Relaxed structures from a DFT study of Cl on Se's site at the intrinsic stacking fault on (111) in ZnSe (F-43m)

They can include metastable forms and reference structures, such as a clean host or a free molecule. Learned potentials proposed many of the starting structures, and made any amorphous part.

A guest at one site (ClSe95Zn96, charge +1), relaxed in r2SCAN:
192
Lattice="12.0207 -6.9402 0 0 13.8803 0 0 0 26.1967" pbc="T T T"
Zn 10 -3.46 0.011
Zn 4.15 -0.082 0.049
Zn 6.028 3.481 0.011
Zn 2.004 3.635 0.049
Zn 11.878 6.858 0.049
Zn 2.004 10.391 0.011
Se 6.004 -3.468 2.44
Se 10.008 -3.464 2.448
Se 0.016 0.009 2.45
Se 3.992 0.009 2.449
Se 8.009 0.005 2.441
Se 12.019 -0.006 2.441
Se 2.004 3.453 2.449
Se 6.02 3.476 2.448
Se 10.024 3.472 2.441
Se 4.009 6.934 2.44
Se 8.019 6.945 2.441
Se 2.004 10.399 2.448
Zn 11.999 -4.613 3.279
Zn 6.015 -1.159 3.271
Zn 10.012 -1.149 3.274
Zn 4.029 2.327 3.279
Zn 8.023 2.315 3.274
Zn 12.017 2.305 3.274
Zn 2.004 5.789 3.271
Zn 6.016 5.792 3.274
Zn 10.013 5.781 3.271
Zn 4.011 9.246 3.274
Zn 8.005 9.255 3.274
Zn 2.004 12.699 3.279
Se 8.011 -4.625 5.717
Se 2.004 -1.157 5.716
Se 6.007 -1.154 5.713
Se 10.015 -1.155 5.717
Se -0.001 2.314 5.716
Se 4.008 2.314 5.716
Se 8.016 2.315 5.717
Se 2.004 5.78 5.713
Se 6.013 5.785 5.717
Se 10.021 5.786 5.713
Se 0 9.251 5.717
Se 4.007 9.251 5.717
Zn 10.014 -5.782 6.54
Zn 8.012 -2.311 6.538
Zn 12.018 -2.31 6.54
Zn 2.004 1.157 6.539
Zn 6.014 1.158 6.54
Zn 10.017 1.157 6.543
Zn 4.01 4.63 6.54
Zn 8.016 4.629 6.538
Zn 2.004 8.095 6.538
Zn 6.011 8.097 6.543
Zn -0.001 11.564 6.54
Zn 4.008 11.564 6.54
Se 10.017 -5.783 8.985
Se 4.007 -2.313 8.985
Se 8.013 -2.312 8.985
Se 2.004 1.157 8.984
Se 6.011 1.157 8.985
Se 10.017 1.157 8.989
Se 0 4.627 8.985
Se 4.007 4.627 8.985
Se 8.015 4.628 8.985
Se 2.004 8.096 8.985
Se 6.011 8.097 8.989
Se 0 11.567 8.985
Zn 6.01 -3.469 9.811
Zn 10.016 -3.469 9.809
Zn 0 0 9.809
Zn 4.007 0 9.809
Zn 8.014 0 9.811
Zn 2.004 3.471 9.809
Zn 6.012 3.471 9.809
Zn 10.018 3.471 9.811
Zn 0 6.94 9.811
Zn 4.007 6.94 9.811
Zn 8.014 6.941 9.811
Zn 2.004 10.41 9.809
Se 6.01 -3.469 12.267
Se 10.018 -3.47 12.266
Se 0 0.001 12.266
Se 4.007 0.001 12.266
Se 8.013 0 12.267
Se 2.004 3.47 12.266
Se 6.01 3.47 12.266
Se 10.018 3.471 12.267
Se 0.001 6.94 12.267
Se 4.006 6.94 12.267
Se 8.015 6.94 12.267
Se 2.004 10.411 12.266
Zn 10.018 -5.783 13.088
Zn 4.007 -2.313 13.088
Zn 8.015 -2.313 13.088
Zn 2.003 1.157 13.088
Zn 6.01 1.157 13.088
Zn 10.017 1.157 13.086
Zn 0 4.627 13.088
Zn 4.007 4.627 13.088
Zn 8.013 4.627 13.088
Zn 2.003 8.098 13.088
Zn 6.01 8.097 13.086
Zn 0 11.568 13.088
Se 8.016 -2.314 15.549
Se 10.017 1.157 15.547
Se 8.012 4.626 15.55
Se 2.004 8.099 15.549
Se 6.01 8.097 15.547
Se 10.018 -5.784 15.55
Se 4.007 -2.312 15.55
Se 2.004 1.157 15.55
Se 6.01 1.157 15.55
Se 0.001 4.627 15.55
Se 4.006 4.627 15.55
Se 0 11.568 15.55
Zn 6.011 -3.47 16.358
Zn 10.019 -3.471 16.361
Zn 0.001 0.001 16.361
Zn 4.007 0.001 16.361
Zn 8.015 0 16.358
Zn 2.004 3.47 16.361
Zn 6.009 3.47 16.361
Zn 10.017 3.47 16.358
Zn 0 6.942 16.358
Zn 4.007 6.942 16.358
Zn 8.013 6.94 16.358
Zn 2.004 10.413 16.361
Se 6.012 -3.471 18.818
Se 10.019 -3.47 18.824
Se 0 0 18.825
Se 4.007 0 18.825
Se 8.016 0 18.818
Se 2.004 3.471 18.825
Se 6.009 3.47 18.824
Se 10.016 3.469 18.818
Se -0.001 6.942 18.818
Se 4.008 6.942 18.818
Se 8.012 6.94 18.818
Se 2.004 10.412 18.824
Zn 2.004 -1.157 19.623
Zn 6.015 -1.159 19.619
Zn 10.019 -1.155 19.626
Zn -0.001 2.314 19.623
Zn 4.008 2.314 19.623
Zn 8.014 2.312 19.626
Zn 12.019 2.314 19.626
Zn 2.004 5.789 19.619
Zn 6.009 5.785 19.626
Zn 10.013 5.781 19.619
Zn 4.009 9.255 19.626
Zn 8.014 9.252 19.626
Se 8.013 -4.627 22.09
Se 12.009 -4.62 22.106
Se 6.02 -1.162 22.084
Se 10.018 -1.155 22.09
Se 4.019 2.321 22.106
Se 8.015 2.313 22.089
Se 2.004 5.795 22.084
Se 6.01 5.785 22.089
Se 10.008 5.778 22.084
Se -0.001 9.254 22.09
Se 4.008 9.254 22.089
Se 2.004 12.711 22.106
Zn 2.004 1.157 22.729
Zn 4.029 -2.319 22.892
Zn 8.023 -2.318 22.906
Zn 6.027 1.141 22.892
Zn 10.018 1.157 22.905
Zn 0.006 4.649 22.892
Zn 4.001 4.649 22.892
Zn 8.005 4.622 22.906
Zn 11.999 4.622 22.892
Zn 2.004 8.107 22.906
Zn 6.011 8.097 22.905
Zn 10.001 8.081 22.892
Se 10.02 -5.767 25.354
Se 8.009 -2.31 25.363
Se 12.009 -2.323 25.354
Cl 2.004 1.157 25.369
Se 6.008 1.173 25.354
Se 10.018 1.157 25.362
Se 4.019 4.617 25.354
Se 8.019 4.63 25.363
Se 2.004 8.091 25.363
Se 6.011 8.097 25.362
Se 0.015 11.562 25.354
Se 3.992 11.562 25.354
Zn 8.019 0.001 26.192
Zn 12.018 0.005 26.192
Zn 10.015 3.466 26.192
Zn 4.01 6.945 26.192
Zn 8.009 6.941 26.192
Zn 6.013 10.406 26.192
